Relaxed surfaces of Co7NiSi16 (Fm-3m)

Miller indices refer to the conventional cell with roughly a = 10.7 Å. A slab's termination, or an adsorbate's site, needn't be the most stable one. Unless it was free, the lattice is the bulk crystal's, which may come from another functional.

A (111) slab with S added as an adsorbate (Co14Ni2SSi32), relaxed in r2SCAN with the first 32 atoms held:
49
Lattice="7.5231 0 0 -3.7616 6.5152 0 0 0 24.7762" pbc="T T F"
Si 0 2.211 5.881
Si 3.762 2.172 5.897
Si -1.846 5.41 5.881
Si 1.846 5.41 5.881
Ni 0 0 6.538
Co 3.762 0.004 6.552
Co 1.884 3.256 6.552
Co 5.639 3.256 6.552
Si 1.894 1.093 7.312
Si 5.629 1.093 7.312
Si 0 4.343 7.315
Si 3.762 4.328 7.312
Si -1.877 3.26 8.841
Si 1.877 3.26 8.841
Si 0 6.511 8.841
Si 0 0 8.864
Co 1.881 1.086 9.607
Co 5.642 1.086 9.607
Co 0 4.343 9.607
Co 3.762 4.343 9.607
Si 0 2.176 10.374
Si 3.762 2.172 10.351
Si -1.877 5.427 10.374
Si 1.877 5.427 10.374
Si 1.861 1.074 11.903
Si 5.662 1.074 11.903
Si 0 4.343 11.906
Si 3.762 4.366 11.903
Co 0 2.172 12.679
Ni 3.762 2.172 12.679
Co -1.881 5.429 12.679
Co 1.881 5.429 12.679
Si 0 0 13.364
Si -1.865 3.267 13.477
Si 1.865 3.267 13.477
Si 0 6.497 13.477
Si 0 2.183 14.983
Si 3.762 2.172 15.002
Si -1.871 5.424 14.983
Si 1.871 5.424 14.983
Co 0 0 15.571
Co 3.762 0.007 15.794
Co 1.887 3.254 15.794
Co 5.636 3.254 15.794
Si 0 4.343 16.426
Si 1.835 1.059 16.466
Si 5.688 1.059 16.466
Si 3.762 4.397 16.466
S 0 0 17.813

A (111) slab with H added as an adsorbate (Co14HNi2Si32), relaxed in HSE06+D4 with the first 32 atoms held:
49
Lattice="7.5231 0 0 -3.7616 6.5152 0 0 0 24.7762" pbc="T T F"
Si 0 2.211 5.881
Si 3.762 2.172 5.897
Si -1.846 5.41 5.881
Si 1.846 5.41 5.881
Ni 0 0 6.538
Co 3.762 0.004 6.552
Co 1.884 3.256 6.552
Co 5.639 3.256 6.552
Si 1.894 1.093 7.312
Si 5.629 1.093 7.312
Si 0 4.343 7.315
Si 3.762 4.328 7.312
Si -1.877 3.26 8.841
Si 1.877 3.26 8.841
Si 0 6.511 8.841
Si 0 0 8.864
Co 1.881 1.086 9.607
Co 5.642 1.086 9.607
Co 0 4.343 9.607
Co 3.762 4.343 9.607
Si 0 2.176 10.374
Si 3.762 2.172 10.351
Si -1.877 5.427 10.374
Si 1.877 5.427 10.374
Si 1.861 1.074 11.903
Si 5.662 1.074 11.903
Si 0 4.343 11.906
Si 3.762 4.366 11.903
Co 0 2.172 12.679
Ni 3.762 2.172 12.679
Co -1.881 5.429 12.679
Co 1.881 5.429 12.679
Si -1.852 3.276 13.434
Si 1.851 3.275 13.435
Si -0.001 6.481 13.434
Si -3.757 6.512 13.46
Si -0.006 2.17 14.943
Si 3.747 2.18 14.944
Si 1.879 5.436 14.943
Si -1.91 5.446 14.954
Co 3.763 0.007 15.687
Co 1.87 3.264 15.688
Co 5.637 3.253 15.687
Co 7.509 0.008 15.795
Si 1.922 1.109 16.334
Si 5.6 1.11 16.343
Si -0.008 4.348 16.3
Si 3.763 4.296 16.334
H 6.908 0.355 17.213

A (111) slab with S added as an adsorbate (Co14Ni2SSi32), relaxed in HSE06+D4 with the first 32 atoms held:
49
Lattice="7.5231 0 0 -3.7616 6.5152 0 0 0 24.7762" pbc="T T F"
Si 0 2.211 5.881
Si 3.762 2.172 5.897
Si -1.846 5.41 5.881
Si 1.846 5.41 5.881
Ni 0 0 6.538
Co 3.762 0.004 6.552
Co 1.884 3.256 6.552
Co 5.639 3.256 6.552
Si 1.894 1.093 7.312
Si 5.629 1.093 7.312
Si 0 4.343 7.315
Si 3.762 4.328 7.312
Si -1.877 3.26 8.841
Si 1.877 3.26 8.841
Si 0 6.511 8.841
Si 0 0 8.864
Co 1.881 1.086 9.607
Co 5.642 1.086 9.607
Co 0 4.343 9.607
Co 3.762 4.343 9.607
Si 0 2.176 10.374
Si 3.762 2.172 10.351
Si -1.877 5.427 10.374
Si 1.877 5.427 10.374
Si 1.861 1.074 11.903
Si 5.662 1.074 11.903
Si 0 4.343 11.906
Si 3.762 4.366 11.903
Co 0 2.172 12.679
Ni 3.762 2.172 12.679
Co -1.881 5.429 12.679
Co 1.881 5.429 12.679
Si 0.014 0.008 13.405
Si 1.852 3.264 13.42
Si -0.008 6.487 13.42
Si -1.86 3.27 13.48
Si 1.911 5.447 14.93
Si -0.033 2.179 14.956
Si 3.785 2.185 14.953
Si -1.891 5.397 14.956
Co 0.064 0.037 15.646
Co 1.885 3.271 15.662
Co 0.014 6.512 15.662
Co 5.622 3.246 15.805
Si 1.945 1.123 16.193
Si 0.029 4.36 16.315
Si 5.649 0.989 16.481
Si 3.681 4.397 16.481
S 3.27 6.231 17.798
